Relaxed structures from a DFT study of a free-standing 1.2 nm diameter [10-10] nanowire of MoP (P-6m2); 44 atoms per repeat

They can include metastable forms, forms that only their symmetry keeps from distorting, and reference structures, such as a clean host or a free molecule. Many lattices were held, and may come from another functional.

A wire (22 Mo and 22 P atoms), relaxed in PBEsol:
44
Lattice="5.6048 0 0 0 22.6 0 0 -11.3 19.5722" pbc="T F F"
P 0.769 6.518 4.842
P 1.219 3.077 5.179
Mo 2.582 4.966 5.304
Mo 2.608 7.923 5.419
P 3.653 3.18 6.504
Mo 0.049 4.855 6.574
P 3.833 6.428 6.65
Mo 0.042 7.987 6.622
P 3.764 9.68 6.604
Mo 0.02 1.851 6.682
P 0.903 9.682 7.951
P 0.899 0.201 8.096
P 0.93 3.295 8.221
Mo 2.81 4.858 8.182
P 0.964 6.44 8.191
Mo 2.804 8.035 8.206
Mo 2.736 1.729 8.256
Mo 2.719 11.068 8.52
P 3.666 0.153 9.786
Mo 5.58 1.668 9.786
P 3.733 3.286 9.786
Mo 5.598 4.86 9.786
P 3.761 6.467 9.786
Mo 0.112 8.022 9.786
P 3.938 9.601 9.786
Mo 0.42 10.999 9.786
Mo 2.719 11.068 11.052
Mo 2.736 1.729 11.316
P 0.93 3.295 11.352
Mo 2.81 4.858 11.39
P 0.964 6.44 11.381
Mo 2.804 8.035 11.367
P 0.899 0.201 11.476
P 0.903 9.682 11.621
Mo 0.02 1.851 12.89
P 3.833 6.428 12.923
Mo 0.049 4.855 12.998
Mo 0.042 7.987 12.951
P 3.764 9.68 12.968
P 3.653 3.18 13.068
Mo 2.608 7.923 14.153
Mo 2.582 4.966 14.268
P 1.219 3.077 14.393
P 0.769 6.518 14.73

A wire (22 Mo and 22 P atoms), relaxed in r2SCAN:
44
Lattice="5.6048 0 0 0 22.6 0 0 -11.3 19.5722" pbc="T F F"
P 0.793 6.58 4.782
P 1.173 3.07 5.067
Mo 2.569 4.935 5.265
Mo 2.658 7.92 5.354
P 3.654 3.151 6.477
Mo 0.071 4.855 6.52
Mo 0.038 1.847 6.622
P 3.84 6.412 6.603
Mo 0.044 8 6.592
P 3.76 9.698 6.551
P 0.911 9.693 7.942
P 0.877 0.186 8.055
P 0.916 3.288 8.193
Mo 2.808 4.853 8.159
P 0.959 6.45 8.174
Mo 2.809 8.037 8.178
Mo 2.719 1.71 8.256
Mo 2.713 11.099 8.514
P 3.654 0.125 9.786
Mo 5.582 1.639 9.786
P 3.729 3.285 9.786
Mo 5.603 4.853 9.786
P 3.752 6.469 9.786
Mo 0.113 8.029 9.786
P 3.918 9.616 9.786
Mo 0.441 11.02 9.786
Mo 2.713 11.099 11.058
Mo 2.719 1.71 11.316
P 0.916 3.288 11.379
Mo 2.808 4.853 11.413
P 0.959 6.45 11.399
Mo 2.809 8.037 11.394
P 0.877 0.186 11.517
P 0.911 9.693 11.63
Mo 0.038 1.847 12.95
P 3.84 6.412 12.969
Mo 0.044 8 12.98
P 3.76 9.697 13.021
P 3.654 3.151 13.096
Mo 0.071 4.855 13.052
Mo 2.658 7.92 14.218
Mo 2.569 4.934 14.307
P 1.173 3.069 14.505
P 0.793 6.58 14.791

A wire (22 Mo and 22 P atoms, net moment 3.2 μB), relaxed in r2SCAN:
44
Lattice="5.6048 0 0 0 22.6 0 0 -11.3 19.5722" pbc="T F F"
P 0.746 6.547 4.768
P 1.133 3.068 5.06
Mo 2.571 4.929 5.221
Mo 2.621 7.956 5.344
P 3.664 3.196 6.496
Mo 0.038 4.846 6.53
Mo 0.034 1.834 6.64
P 3.823 6.427 6.587
Mo 0.03 7.994 6.592
P 3.778 9.696 6.563
P 0.922 9.683 7.93
P 0.911 0.175 8.05
P 0.927 3.285 8.199
Mo 2.812 4.856 8.156
P 0.957 6.451 8.17
Mo 2.822 8.042 8.182
Mo 2.74 1.71 8.266
Mo 2.719 11.087 8.511
P 3.675 0.121 9.786
Mo 5.596 1.635 9.786
P 3.744 3.296 9.786
Mo 0.007 4.857 9.786
P 3.76 6.47 9.786
Mo 0.12 8.03 9.786
P 3.937 9.614 9.786
Mo 0.474 11.017 9.786
Mo 2.719 11.087 11.061
Mo 2.74 1.71 11.306
P 0.927 3.285 11.373
Mo 2.812 4.855 11.416
P 0.957 6.451 11.402
Mo 2.822 8.041 11.39
P 0.911 0.175 11.521
P 0.922 9.682 11.642
Mo 0.034 1.833 12.932
Mo 0.038 4.846 13.042
P 3.823 6.427 12.985
Mo 0.03 7.994 12.98
P 3.778 9.696 13.009
P 3.664 3.195 13.076
Mo 2.621 7.955 14.229
Mo 2.571 4.929 14.351
P 1.133 3.068 14.512
P 0.746 6.547 14.804
